Relaxed structures from a DFT study of interstitial F in amorphous Ga-Zn oxide (Ga:Zn = 1:5)

They can include metastable forms and reference structures, such as a clean host or a free molecule. Learned potentials proposed many of the starting structures, and made any amorphous part.

A periodic cell (FGa12O78Zn60, charge -1), relaxed in r2SCAN:
151
Lattice="12.428 0 0 0 12.428 0 0 0 12.428" pbc="T T T"
Zn 2.868 1.683 0.044
O 5.82 7.667 0.191
Zn 4.785 9.341 0.208
O 3.138 3.639 0.345
O 0.158 8.087 0.444
Zn 5.88 5.651 0.545
O 9.787 3.452 0.641
O 6.261 3.633 0.619
O 0.584 11.555 0.598
Zn 2.642 11.443 0.681
Zn 6.594 12.144 0.806
Zn 7.58 7.8 0.965
Zn 8.012 2.748 1.231
Zn 9.475 5.371 1.236
O 8.644 11.742 1.178
O 0.019 4.934 1.304
Zn 1.894 4.628 1.442
Zn 0.217 9.807 1.351
Ga 9.224 10.055 1.416
O 7.725 5.962 1.597
O 2.315 6.838 1.637
O 2.471 0.751 1.7
O 3.773 10.101 1.668
Zn 4.67 3.521 1.831
Zn 11.229 3.562 1.989
Zn 0.308 6.839 1.974
Zn 0.58 0.508 2.057
O 10.872 9.974 2.14
O 8.088 9.035 2.42
O 5.143 5.347 2.45
Zn 2.756 8.654 2.501
O 6.234 12.286 2.663
O 12.182 2.162 2.826
O 7.98 2.168 3.044
Zn 8.189 0.128 3.124
Zn 3.471 6.021 3.115
O 1.092 9.444 3.126
O 10.057 4.666 3.213
Zn 4.889 10.948 3.171
O 2.426 4.377 3.305
O 4.612 2.446 3.396
Zn 6.866 5.535 3.362
Zn 3.25 1.017 3.475
O 11.847 7.043 3.585
Ga 11.121 10.87 3.711
O 0.126 12.066 3.779
Zn 6.196 1.543 3.965
Zn 0.952 3.264 4.009
O 3.598 7.71 3.99
O 9.816 12.117 4.003
Zn 11.132 1.141 4.144
Ga 7.661 8.906 4.14
Zn 1.766 10.988 4.238
O 3.505 11.736 4.243
Zn 8.937 3.34 4.283
O 5.987 9.788 4.338
O 7.024 7.194 4.444
Ga 11.048 5.676 4.455
Zn 0.099 8.458 4.726
Zn 3.598 3.465 4.829
O 2.157 1.994 4.86
Zn 5.283 8.024 4.876
O 7.536 4.52 5.012
O 7.251 0.46 5.196
O 12.281 4.415 5.186
O 11.225 9.845 5.201
O 10.111 2.155 5.425
O 8.366 9.675 5.622
Zn 6.807 11.089 5.625
Zn 2.69 8.096 5.681
Zn 8.237 6.276 5.827
O 10.125 6.472 5.819
O 1.824 9.829 5.821
F 5.232 2.666 5.961
O 1.012 7.257 6.075
Zn 8.782 0.918 6.294
O 2.971 4.518 6.345
Zn 1.235 5.304 6.357
Zn 11.432 3.165 6.526
Ga 9.916 10.168 6.464
Zn 1.994 1.454 6.649
Zn 6.705 3.812 6.628
O 4.372 7.876 6.599
O 7.145 6.684 7.295
O 5.971 10.819 7.326
Ga 1.883 10.634 7.412
O 9.121 11.649 7.365
O 1.115 12.27 7.353
O 10.116 4.173 7.497
Zn 5.197 6.401 7.479
O 7.782 2.384 7.632
O 0.557 2.613 7.661
Zn 10.621 6.001 7.675
Zn 3.752 3.593 7.857
Zn 0.64 7.619 7.943
Zn 4.986 9.246 7.862
O 10.866 9.434 7.887
O 3.542 1.453 7.995
O 5.442 4.574 7.974
Zn 4.601 12.182 7.983
O 0.179 5.769 8.142
Zn 12.269 0.923 8.377
O 3.488 10.558 8.352
O 10.405 1.499 8.523
Ga 9.324 2.982 8.558
O 1.177 9.336 8.739
Zn 7.427 11.054 8.651
Zn 6.561 1.679 8.888
O 9.461 6.765 9.03
Ga 7.402 7.308 8.988
Zn 0.599 4.055 9.114
O 5.452 7.777 9.072
Zn 9.922 12.206 9.163
Zn 9.755 8.629 9.324
Ga 11.976 10.069 9.28
O 7.867 9.121 9.358
O 5.967 12.404 9.402
O 2.605 3.731 9.545
Zn 2.54 1.666 9.586
O 11.889 11.839 9.663
Zn 6.028 4.736 9.881
O 5.794 2.868 10.122
Zn 2.837 9.85 10.104
O 9.044 3.535 10.296
O 8.604 11.56 10.341
O 7.271 6.083 10.409
Zn 9.149 5.534 10.547
O 11.176 9.081 10.538
O 11.865 3.802 10.654
Zn 4.929 7.34 10.842
Zn 4.942 11.956 10.987
O 1.545 1.381 11.087
Ga 3.003 4.628 11.13
O 4.644 5.441 11.195
Zn 7.768 9.952 11.17
O 1.583 5.783 11.323
O 3.364 8.47 11.332
O 3.173 11.306 11.263
Zn 0.052 0.195 11.447
Ga 10.45 2.886 11.364
O 10.753 1.119 11.687
Ga 6.006 2.286 11.807
Zn 12.175 5.308 11.799
Zn 9.076 0.229 11.912
O 10.333 6.123 12.044
Zn 10.796 8.02 12.049
O 6.139 10.657 12.002
O 4.729 1.056 12.234
Zn 1.964 7.478 12.181
O 7.506 1.332 12.331
O 8.968 8.904 12.381

A periodic cell (FGa12O78Zn60, charge -1), relaxed in HSE06:
151
Lattice="12.428 0 0 0 12.428 0 0 0 12.428" pbc="T T T"
Zn 2.859 1.694 0.043
O 5.822 7.676 0.187
Zn 4.777 9.351 0.195
O 3.128 3.648 0.343
O 0.153 8.095 0.45
O 9.788 3.453 0.638
O 6.26 3.632 0.631
Zn 5.885 5.658 0.551
O 0.582 11.549 0.597
Zn 2.641 11.445 0.683
Zn 6.621 12.135 0.812
Zn 7.577 7.811 0.966
Zn 8.013 2.744 1.23
Zn 9.477 5.372 1.232
O 8.659 11.742 1.181
O 0.015 4.937 1.308
Zn 1.894 4.647 1.441
Zn 0.205 9.811 1.367
Ga 9.226 10.056 1.427
O 7.731 5.973 1.595
O 2.307 6.838 1.639
O 2.462 0.754 1.692
O 3.769 10.092 1.667
Zn 4.667 3.528 1.839
Zn 11.229 3.562 1.988
Zn 0.3 6.843 1.975
Zn 0.578 0.504 2.056
O 10.865 9.973 2.157
O 5.144 5.351 2.45
O 8.088 9.04 2.423
Zn 2.755 8.652 2.509
O 6.238 12.28 2.661
O 12.178 2.162 2.825
O 7.983 2.17 3.044
Zn 8.196 0.136 3.134
Zn 3.473 6.026 3.108
O 1.09 9.435 3.134
O 10.059 4.664 3.211
Zn 4.886 10.949 3.168
O 2.432 4.378 3.299
O 4.609 2.438 3.393
Zn 6.868 5.549 3.359
Zn 3.239 1.019 3.469
O 11.84 7.034 3.588
Ga 11.126 10.87 3.719
O 0.126 12.061 3.775
Zn 6.197 1.532 3.945
Zn 0.958 3.266 4.003
O 3.601 7.708 3.99
O 9.823 12.111 4.006
Zn 11.129 1.137 4.137
Ga 7.654 8.911 4.136
Zn 1.761 10.981 4.249
O 3.497 11.736 4.226
Zn 8.934 3.344 4.284
O 5.99 9.793 4.337
O 7.023 7.205 4.443
Ga 11.045 5.669 4.453
Zn 0.087 8.449 4.728
Zn 3.59 3.452 4.829
O 2.149 1.991 4.862
Zn 5.28 8.038 4.877
O 7.534 4.525 5.014
O 7.257 0.455 5.187
O 12.28 4.414 5.18
O 11.227 9.85 5.208
O 10.114 2.154 5.42
O 8.374 9.675 5.605
Zn 6.813 11.086 5.634
Zn 2.696 8.103 5.676
Zn 8.228 6.283 5.825
O 10.12 6.452 5.816
O 1.837 9.833 5.833
F 5.235 2.672 5.958
O 1.022 7.263 6.079
Zn 8.78 0.922 6.293
O 2.962 4.512 6.341
Zn 1.23 5.308 6.35
Zn 11.434 3.165 6.523
Ga 9.911 10.175 6.457
Zn 6.706 3.806 6.631
O 4.375 7.875 6.596
Zn 1.99 1.456 6.656
O 7.152 6.699 7.301
O 5.968 10.813 7.326
Ga 1.88 10.633 7.42
O 9.108 11.645 7.358
O 1.115 12.263 7.354
O 10.13 4.16 7.511
Zn 5.212 6.415 7.491
O 7.785 2.383 7.64
O 0.554 2.604 7.67
Zn 10.62 5.989 7.671
Zn 3.749 3.609 7.856
Zn 0.668 7.611 7.949
Zn 4.978 9.244 7.859
O 10.851 9.457 7.885
O 3.542 1.455 7.989
O 5.442 4.581 7.973
Zn 4.597 12.175 7.987
O 0.183 5.77 8.142
Zn 12.257 0.908 8.365
O 3.482 10.554 8.355
O 10.397 1.482 8.508
Ga 9.331 2.969 8.557
O 1.171 9.339 8.739
Zn 7.422 11.048 8.65
Zn 6.563 1.685 8.903
O 9.458 6.758 9.02
Ga 7.401 7.311 8.995
Zn 0.593 4.056 9.115
O 5.454 7.78 9.078
Zn 9.923 12.188 9.151
Zn 9.755 8.617 9.3
Ga 11.969 10.059 9.277
O 7.869 9.119 9.367
O 5.964 12.405 9.392
Zn 2.542 1.691 9.58
O 2.608 3.741 9.551
O 11.881 11.822 9.662
Zn 6.019 4.743 9.881
O 5.826 2.876 10.139
Zn 2.837 9.852 10.111
O 9.064 3.531 10.288
O 8.604 11.566 10.34
O 7.274 6.084 10.404
Zn 9.149 5.532 10.537
O 11.184 9.043 10.512
O 11.872 3.794 10.665
Zn 4.922 7.337 10.846
Zn 4.959 11.966 10.999
O 1.553 1.361 11.076
Ga 3.001 4.633 11.135
O 4.64 5.44 11.196
Zn 7.782 9.958 11.173
O 1.582 5.781 11.326
O 3.355 8.462 11.328
O 3.199 11.287 11.278
Zn 0.05 0.192 11.443
Ga 10.453 2.886 11.365
O 10.751 1.123 11.684
Ga 6.006 2.292 11.821
Zn 12.172 5.301 11.805
Zn 9.076 0.232 11.911
O 10.331 6.124 12.039
Zn 10.795 8.022 12.044
O 6.149 10.661 12.007
O 4.719 1.077 12.216
Zn 1.953 7.475 12.182
O 7.502 1.33 12.337
O 8.977 8.916 12.392

A periodic cell (Ga12O78Zn60), relaxed in r2SCAN:
150
Lattice="12.428 0 0 0 12.428 0 0 0 12.428" pbc="T T T"
Zn 2.879 1.678 0.04
O 5.81 7.663 0.155
Zn 4.77 9.342 0.165
O 3.152 3.626 0.365
O 0.163 8.112 0.421
Zn 5.85 5.643 0.548
O 9.779 3.469 0.646
O 0.609 11.59 0.592
O 6.216 3.604 0.666
Zn 2.657 11.474 0.665
Zn 6.545 12.148 0.745
Zn 7.567 7.794 0.93
O 8.629 11.722 1.09
Zn 8.009 2.768 1.201
Zn 9.466 5.395 1.245
O 0.005 4.96 1.318
Zn 0.218 9.836 1.324
Zn 1.881 4.655 1.393
Ga 9.225 10.04 1.351
O 7.7 5.962 1.589
O 2.312 6.875 1.615
O 3.788 10.128 1.64
O 2.492 0.787 1.727
Zn 4.666 3.522 1.924
Zn 11.215 3.587 1.992
Zn 0.305 6.877 1.962
Zn 0.591 0.527 2.059
O 10.864 10.01 2.095
O 8.091 9.039 2.377
O 5.128 5.365 2.466
Zn 2.744 8.699 2.476
O 6.272 12.31 2.635
O 12.151 2.167 2.814
Zn 8.272 0.145 2.911
O 8.018 2.154 3.016
Zn 3.452 6.071 3.07
O 1.083 9.483 3.105
Zn 4.88 10.992 3.138
O 10.05 4.703 3.215
O 2.401 4.404 3.27
Zn 6.857 5.563 3.366
Zn 3.253 1.061 3.509
O 4.659 2.516 3.596
O 11.876 7.07 3.591
Ga 11.096 10.883 3.681
O 0.095 12.087 3.776
Zn 6.271 1.504 3.902
Zn 0.9 3.281 3.966
O 3.582 7.75 3.966
O 9.761 12.116 3.987
Zn 11.099 1.141 4.138
Ga 7.655 8.973 4.095
Zn 1.757 11.013 4.218
O 3.503 11.763 4.236
Zn 8.923 3.367 4.273
O 5.984 9.843 4.302
Ga 11.062 5.706 4.445
O 7.026 7.254 4.437
Zn 0.108 8.493 4.738
Zn 3.478 3.582 4.781
Zn 5.268 8.084 4.825
O 2.13 2.041 4.85
O 7.539 4.555 4.996
O 12.272 4.426 5.184
O 11.199 9.862 5.172
O 7.069 0.571 5.383
O 10.084 2.167 5.412
O 8.339 9.683 5.615
Zn 6.79 11.134 5.614
Zn 8.283 6.405 5.726
Zn 2.696 8.106 5.673
O 10.158 6.517 5.821
O 1.808 9.837 5.796
O 1.024 7.267 6.089
Zn 8.733 0.964 6.271
O 2.983 4.549 6.345
Zn 1.209 5.315 6.359
Ga 9.896 10.206 6.435
Zn 11.409 3.169 6.518
Zn 1.966 1.46 6.628
O 4.402 7.851 6.56
Zn 7.036 4.224 6.866
O 7.199 6.322 7.311
O 5.971 10.778 7.317
O 9.092 11.688 7.322
Zn 5.148 6.346 7.447
Ga 1.881 10.633 7.393
O 1.135 12.282 7.368
O 10.086 4.184 7.483
O 0.545 2.623 7.648
O 7.756 2.515 7.67
Zn 10.622 6.002 7.675
O 3.57 1.477 7.929
Zn 3.674 3.613 7.897
Zn 4.992 9.213 7.853
O 10.831 9.485 7.869
Zn 4.612 12.16 7.941
O 5.384 4.506 7.954
Zn 0.653 7.612 7.961
O 0.176 5.763 8.147
O 3.494 10.541 8.323
Zn 12.27 0.93 8.381
O 10.403 1.504 8.507
Ga 9.344 2.991 8.587
Zn 7.421 11.061 8.618
O 1.169 9.346 8.721
Zn 6.516 1.741 8.864
O 9.44 6.758 9.021
Ga 7.426 7.213 8.951
O 5.482 7.686 8.997
Zn 0.577 4.043 9.124
Zn 9.917 12.197 9.112
Zn 9.735 8.638 9.291
O 7.835 9.061 9.295
Ga 11.963 10.077 9.258
O 5.964 0.012 9.357
Zn 2.574 1.636 9.554
O 2.576 3.72 9.559
O 11.876 11.844 9.656
Zn 5.982 4.705 9.892
Zn 2.818 9.853 10.081
O 5.695 2.85 10.152
O 9.049 3.534 10.318
O 8.597 11.518 10.281
O 7.258 6.025 10.395
O 11.186 9.038 10.486
Zn 9.145 5.527 10.565
O 11.864 3.793 10.67
Zn 4.948 7.33 10.8
Zn 4.938 11.954 10.928
O 1.581 1.362 11.061
Ga 2.999 4.609 11.145
Zn 7.743 9.91 11.11
O 4.63 5.439 11.2
O 3.179 11.296 11.244
O 3.374 8.455 11.276
Zn 0.054 0.211 11.434
Ga 10.448 2.881 11.384
O 1.583 5.76 11.363
O 10.742 1.111 11.684
Zn 9.048 0.227 11.827
Ga 5.973 2.276 11.829
Zn 12.161 5.309 11.807
O 6.131 10.647 11.945
O 10.326 6.128 12.046
Zn 10.805 8.02 12.02
Zn 1.968 7.49 12.152
O 4.746 0.996 12.27
O 7.507 1.347 12.302
O 8.959 8.885 12.331
